Relaxed structures: MgAu2Se4

In MgAu2Se4, a fraction x of the Se atoms was replaced by S. Every composition used one cell of 14 atoms with 8 of these sites, and the atoms and the lattice relaxed.

MgAu2Se4 (I41/a), relaxed in HSE06 (our DFT code):
{"group": "I4_1/a", "origin": 2, "cell": {"a": 7.03, "c": 12.586}, "sites": [["Au", "8c", 0, 0, 0], ["Mg", "4b", 0, 0.25, 0.625], ["Se", "16f", 0.1644, 0.0616, 0.827]]}

MgAu2Se4 (I41/a), relaxed in PBEsol0 (our DFT code):
{"group": "I4_1/a", "origin": 2, "cell": {"a": 6.942, "c": 12.475}, "sites": [["Au", "8c", 0, 0, 0], ["Mg", "4b", 0, 0.25, 0.625], ["Se", "16f", 0.1618, 0.0626, 0.8264]]}

MgAu2Se4 (I41/a), relaxed in WC (SIESTA):
{"group": "I4_1/a", "origin": 2, "cell": {"a": 6.947, "c": 12.844}, "sites": [["Au", "8c", 0, 0, 0], ["Mg", "4b", 0, 0.25, 0.625], ["Se", "16f", 0.1584, 0.0712, 0.8254]]}

Mg2Au4Se5S3 (P1), relaxed in PBEsol (our DFT code):
14
Lattice="-3.4731 3.4393 6.2109 3.3771 -3.4123 6.1422 3.455 3.3942 -6.1957" pbc="T T T"
S 2.153 2.315 -3.698
Au 1.736 3.436 -1.625
Se 2.287 1.251 -0.625
Mg -0.058 0.058 0.191
Se 1.262 4.515 0.576
Au 3.471 1.711 1.525
Se 1.295 1.097 2.496
Mg -0.167 3.438 2.92
S 4.538 2.121 3.606
Au 1.707 -0.029 4.677
Se 1.047 2.18 5.561
S 2.083 -1.086 6.778
Au -0.026 1.724 7.757
Se -1.208 1.219 9.902

Mg2Au4Se5S3 (P1), relaxed in r2SCAN (our DFT code):
14
Lattice="-3.5395 3.4925 6.3292 3.4387 -3.4525 6.2506 3.4675 3.3806 -6.3071" pbc="T T T"
Mg 3.394 3.442 -5.926
S 2.133 2.286 -3.73
Au 1.727 3.436 -1.65
Se 2.242 1.254 -0.59
Se 1.263 4.552 0.551
Au 3.491 1.69 1.545
Se 1.326 1.122 2.577
Mg -0.188 3.464 2.835
S 4.636 2.077 3.608
Au 1.725 -0.035 4.755
Se 1.098 2.171 5.715
S 2.086 -1.119 6.862
Au -0.047 1.738 7.896
Se -1.28 1.271 10.038

Mg2Au4Se5S3 (P1), relaxed in PBEsol0 (our DFT code):
14
Lattice="-3.4762 3.4395 6.1837 3.3782 -3.4123 6.1142 3.4455 3.3815 -6.1686" pbc="T T T"
S 2.129 2.299 -3.668
Au 1.726 3.424 -1.616
Se 2.27 1.265 -0.611
Mg -0.06 0.06 0.217
Se 1.269 4.509 0.559
Au 3.46 1.698 1.515
Se 1.308 1.097 2.493
Mg -0.166 3.431 2.898
S 4.542 2.088 3.569
Au 1.701 -0.028 4.652
Se 1.052 2.155 5.551
S 2.061 -1.093 6.732
Au -0.033 1.72 7.72
Se -1.213 1.246 9.846

Mg2Au4Se3S5 (P1), relaxed in PBEsol (our DFT code):
14
Lattice="-3.4194 3.3834 6.1322 3.3353 -3.3501 6.0669 3.4317 3.3624 -6.1136" pbc="T T T"
S 2.189 2.227 -3.668
Au 1.735 3.342 -1.61
S 2.272 1.289 -0.604
Se 1.256 4.453 0.561
Au 3.42 1.698 1.448
Se 1.225 1.154 2.428
Mg -0.146 3.395 3.344
S 4.431 2.062 3.564
Au 1.676 0.044 4.598
S 1.075 2.133 5.503
Mg 3.303 -3.303 6.075
S 2.078 -1.073 6.658
Au 0.02 1.719 7.588
Se -1.128 1.265 9.755

Mg2Au4Se3S5 (P1), relaxed in r2SCAN (our DFT code):
14
Lattice="-3.448 3.4183 6.2431 3.3434 -3.3629 6.1537 3.4751 3.3901 -6.2121" pbc="T T T"
S 2.2 2.205 -3.704
Au 1.76 3.376 -1.654
S 2.257 1.319 -0.599
Mg -0.049 0.059 0.093
Se 1.298 4.524 0.517
Au 3.444 1.718 1.447
Se 1.247 1.214 2.481
Mg -0.133 3.442 3.548
S 4.502 2.078 3.553
Au 1.675 0.053 4.639
S 1.104 2.142 5.614
S 2.046 -1.091 6.7
Au 0.008 1.74 7.701
Se -1.149 1.312 9.887

Mg2Au4Se3S5 (P1), relaxed in PBEsol0 (our DFT code):
14
Lattice="-3.4102 3.376 6.1078 3.323 -3.3414 6.0404 3.4313 3.3626 -6.0886" pbc="T T T"
S 2.167 2.219 -3.641
Au 1.736 3.344 -1.606
S 2.266 1.309 -0.595
Se 1.278 4.46 0.539
Au 3.413 1.698 1.438
Se 1.244 1.158 2.425
Mg -0.135 3.393 3.355
S 4.439 2.052 3.525
Au 1.67 0.044 4.572
S 1.077 2.113 5.492
Mg 3.286 -3.29 6.066
S 2.047 -1.074 6.613
Au 0.015 1.713 7.556
Se -1.127 1.282 9.705

Mg2Au4Se3S5 (P1), relaxed in WC (SIESTA):
14
Lattice="-3.426 3.3744 6.2286 3.3358 -3.3486 6.1631 3.4276 3.3502 -6.2139" pbc="T T T"
S 2.227 2.238 -3.744
Au 1.73 3.32 -1.652
S 2.288 1.245 -0.629
Se 1.209 4.418 0.573
Au 3.425 1.684 1.461
Se 1.182 1.124 2.463
Mg -0.164 3.378 3.368
S 4.394 2.067 3.627
Au 1.67 0.045 4.699
S 1.05 2.16 5.588
Mg 3.309 -3.293 6.158
S 2.115 -1.043 6.793
Au 0.026 1.715 7.707
Se -1.123 1.217 9.922

Mg2Au4SeS7 (P1), relaxed in PBEsol (our DFT code):
14
Lattice="-3.3273 3.373 6.0235 3.35 -3.2933 5.9921 3.3405 3.3064 -5.9793" pbc="T T T"
S 2.141 2.207 -3.579
Au 1.693 3.309 -1.526
S 2.259 1.252 -0.567
Se 1.214 4.425 0.634
Au 3.344 1.682 1.505
S 1.263 1.141 2.447
Mg 0.01 3.342 3.217
S 4.424 2.093 3.579
Au 1.683 0.036 4.5
S 1.099 2.102 5.44
Mg 3.305 -3.222 5.881
S 2.083 -1.047 6.568
Au 0.067 1.721 7.536
S -1.043 1.341 9.601

Mg2Au4SeS7 (P1), relaxed in r2SCAN (our DFT code):
14
Lattice="-3.3038 3.3762 6.1405 3.3449 -3.2978 6.1195 3.3757 3.3698 -6.0967" pbc="T T T"
S 2.136 2.195 -3.581
Au 1.722 3.357 -1.536
S 2.27 1.309 -0.532
Se 1.272 4.537 0.612
Au 3.379 1.725 1.552
S 1.303 1.22 2.566
Mg 0.05 3.387 3.407
S 4.495 2.13 3.627
Au 1.696 0.054 4.607
S 1.144 2.112 5.595
S 2.08 -1.114 6.652
Au 0.089 1.74 7.697
S -1.049 1.371 9.76
Mg 0.002 0.137 11.901

Mg2Au4SeS7 (P1), relaxed in PBEsol0 (our DFT code):
14
Lattice="-3.3119 3.3612 6.001 3.3352 -3.2812 5.9697 3.3397 3.3089 -5.9568" pbc="T T T"
S 2.119 2.205 -3.547
Au 1.694 3.308 -1.513
S 2.257 1.272 -0.55
Se 1.241 4.433 0.622
Au 3.341 1.685 1.504
S 1.281 1.149 2.456
Mg 0.019 3.341 3.209
S 4.425 2.084 3.555
Au 1.679 0.041 4.489
S 1.102 2.085 5.435
S 2.06 -1.058 6.531
Au 0.069 1.72 7.511
S -1.042 1.356 9.556
Mg -0.022 0.147 11.812

MgAu2S4 (I41/a), relaxed in HSE06 (our DFT code):
{"group": "I4_1/a", "origin": 2, "cell": {"a": 6.714, "c": 11.964}, "sites": [["Au", "8c", 0, 0, 0], ["Mg", "4b", 0, 0.25, 0.625], ["S", "16f", 0.1654, 0.0585, 0.8283]]}

MgAu2S4 (I41/a), relaxed in PBEsol0 (our DFT code):
{"group": "I4_1/a", "origin": 2, "cell": {"a": 6.64, "c": 11.853}, "sites": [["Au", "8c", 0, 0, 0], ["Mg", "4b", 0, 0.25, 0.625], ["S", "16f", 0.163, 0.0598, 0.8274]]}

MgAu2S4 (I41/a), relaxed in WC (SIESTA):
{"group": "I4_1/a", "origin": 2, "cell": {"a": 6.634, "c": 12.044}, "sites": [["Au", "8c", 0, 0, 0], ["Mg", "4b", 0, 0.25, 0.625], ["S", "16f", 0.1589, 0.0675, 0.8252]]}
